Relaxed surfaces of AlSb2Cs3 (P21/c)

Miller indices refer to the conventional cell with roughly a = 11.0 Å, b = 7.9 Å, c = 13.7 Å, beta = 116.1°. A slab's termination, or an adsorbate's site, needn't be the most stable one. Unless it was free, the lattice is the bulk crystal's, which may come from another functional.

A (100) slab (8 Al, 24 Cs and 16 Sb atoms), relaxed in r2SCAN+rVV10:
48
Lattice="7.9554 0 0 0 13.6717 0 0 0 35.2412" pbc="T T F"
Cs 6.548 1.44 8.381
Cs 5.385 8.276 8.381
Cs 1.934 4.563 9.218
Cs 2.044 11.399 9.218
Sb 5.997 4.825 9.704
Sb 5.936 11.661 9.704
Sb 1.159 1.023 11.177
Sb 2.818 7.858 11.177
Al 4.777 6.104 11.538
Al 7.156 12.94 11.538
Cs 4.596 2.106 12.375
Cs 7.337 8.942 12.375
Cs 0.643 4.701 12.989
Cs 3.335 11.537 12.989
Al 0.886 0.688 13.79
Al 3.092 7.524 13.79
Sb 5.165 5.919 14.142
Sb 6.768 12.754 14.142
Sb 2.293 1.712 15.648
Sb 1.685 8.548 15.648
Cs 6.231 2.623 15.896
Cs 5.702 9.459 15.896
Cs 3.068 5.166 17.162
Cs 0.91 12.002 17.162
Cs 7.046 6.48 18.079
Cs 4.887 13.316 18.079
Cs 1.725 2.188 19.346
Cs 2.253 9.024 19.346
Sb 5.662 3.098 19.593
Sb 6.271 9.934 19.593
Sb 1.187 5.728 21.099
Sb 2.791 12.564 21.099
Al 7.07 4.123 21.451
Al 4.863 10.958 21.451
Cs 7.313 0.11 22.252
Cs 4.62 6.946 22.252
Cs 3.359 2.705 22.866
Cs 0.619 9.54 22.866
Al 0.8 5.542 23.703
Al 3.178 12.378 23.703
Sb 6.796 3.788 24.064
Sb 5.137 10.624 24.064
Sb 2.02 6.821 25.537
Sb 1.958 13.657 25.537
Cs 6.021 0.247 26.023
Cs 5.912 7.083 26.023
Cs 1.407 3.37 26.861
Cs 2.57 10.206 26.861

A (011) slab (8 Al, 24 Cs and 16 Sb atoms), relaxed in r2SCAN+rVV10:
48
Lattice="10.9919 0 0 5.0086 14.6425 0 0 0 28.5502" pbc="T T F"
Cs 7.753 1.931 7.967
Cs 9.651 8.48 8.041
Cs 3.906 4.314 8.929
Sb 11.307 13.11 8.936
Sb 7.35 5.624 9.281
Sb 7.186 11.118 9.266
Cs 4.804 8.431 9.742
Cs 2.521 0.403 9.818
Cs 14.876 13.025 9.826
Al 9.657 4.806 10.003
Al 9.397 12.113 10.255
Sb 11.854 6.231 10.457
Sb 10.13 2.322 10.863
Al 12.236 3.798 11.471
Cs 12.04 9.942 11.817
Al 6.743 11.279 11.856
Cs 6.388 0.395 12.202
Cs 8.671 8.076 12.566
Sb 3.32 2.954 12.702
Cs 7.005 4.088 12.864
Sb 8.982 12.23 12.894
Sb 4.544 10.715 13.045
Cs 3.342 6.817 13.394
Cs 0.489 0.102 13.749
Cs 10.503 4.22 14.801
Cs 12.659 12.147 15.156
Sb 11.456 8.25 15.505
Cs 3.987 0.234 15.686
Sb 7.018 6.734 15.656
Sb 7.672 1.369 15.848
Cs 7.33 10.889 15.984
Cs 4.604 3.927 16.348
Al 9.257 7.686 16.695
Cs 3.96 9.023 16.733
Al 9.747 0.525 17.079
Sb 0.861 2 17.687
Sb 15.139 12.734 18.093
Al 6.603 6.852 18.295
Al 6.343 14.159 18.548
Cs 8.471 3.919 18.732
Cs 12.116 5.94 18.724
Cs 11.197 10.534 18.808
Sb 8.815 7.847 19.284
Sb 8.651 13.341 19.27
Cs 7.086 0.008 19.621
Sb 4.693 5.855 19.614
Cs 6.349 10.484 20.509
Cs 3.238 2.392 20.583

A (001) slab (4 Al, 12 Cs and 8 Sb atoms), relaxed in r2SCAN+rVV10 with the first 8 atoms held:
24
Lattice="7.9554 0 0 0 10.9919 0 0 0 29.4694" pbc="T T F"
Cs 1.705 6.946 12.619
Sb 6.744 0.938 13.116
Cs 3.348 10.345 13.727
Cs 4.879 4.697 14.336
Cs 0.901 3.303 15.133
Cs 7.326 8.647 15.743
Sb 2.767 7.062 16.353
Cs 5.683 1.054 16.85
Cs 0.326 6.74 9.068
Cs 4.384 0.29 9.713
Sb 0.936 10.159 9.983
Cs 5.917 3.923 10.628
Sb 2.176 3.5 11.259
Al 0.784 1.369 11.413
Al 7.023 9.669 11.756
Sb 5.708 7.501 11.969
Sb 1.73 0.499 17.501
Al 3.046 9.323 17.713
Al 4.762 6.631 18.056
Sb 6.154 4.5 18.21
Cs 1.939 4.077 18.841
Sb 4.914 8.833 19.487
Cs 0.407 7.711 19.756
Cs 4.304 1.26 20.402

A (010) slab (8 Al, 24 Cs and 16 Sb atoms), relaxed in r2SCAN+rVV10:
48
Lattice="10.9919 0 0 5.0086 12.2929 0 0 0 32.9314" pbc="T T F"
Cs 8.694 11.935 8.209
Sb 7.157 0.014 8.845
Cs 12.854 8.62 9.228
Sb 0.59 1.371 9.411
Cs 8.864 3.859 9.687
Al 14.525 12.087 9.738
Cs 3.179 3.311 11.011
Al 6.229 12.116 11.419
Cs 7.757 8.662 11.602
Sb 4.231 10.374 11.67
Sb 11.42 5.968 11.925
Cs 6.898 1.052 12.401
Cs 3.85 6.913 13.023
Sb 8.275 12.288 12.969
Sb 7.066 4.835 13.064
Cs 11.449 9.72 13.295
Al 9.388 6.047 13.439
Cs 10.498 2.016 13.837
Cs 5.605 10.271 15.195
Al 6.794 6.315 15.261
Cs 4.785 2.752 15.398
Sb 9.053 7.643 15.535
Sb 7.728 0.269 16.15
Cs 12.106 5.203 16.211
Cs 9.114 11.349 16.72
Sb 4.736 6.416 16.781
Sb 1.053 1.497 17.397
Cs 12.785 8.898 17.533
Al 9.785 0.169 17.671
Cs 8.597 4.125 17.736
Cs 7.507 8.163 19.094
Al 6.396 12.193 19.493
Cs 3.449 3.573 19.637
Cs 6.842 0.767 19.908
Sb 15.066 10.982 19.868
Sb 11.266 6.142 19.962
Cs 3.906 7.199 20.53
Sb 8.429 12.115 21.007
Cs 10.748 2.516 21.329
Sb 7.223 4.227 21.261
Al 9.221 5.97 21.512
Cs 11.18 9.458 21.92
Al 6.525 5.941 23.194
Cs 5.873 10.005 23.245
Sb 8.591 7.517 23.521
Cs 4.854 2.474 23.703
Sb 4.165 6.16 24.087
Cs 11.685 5.789 24.722
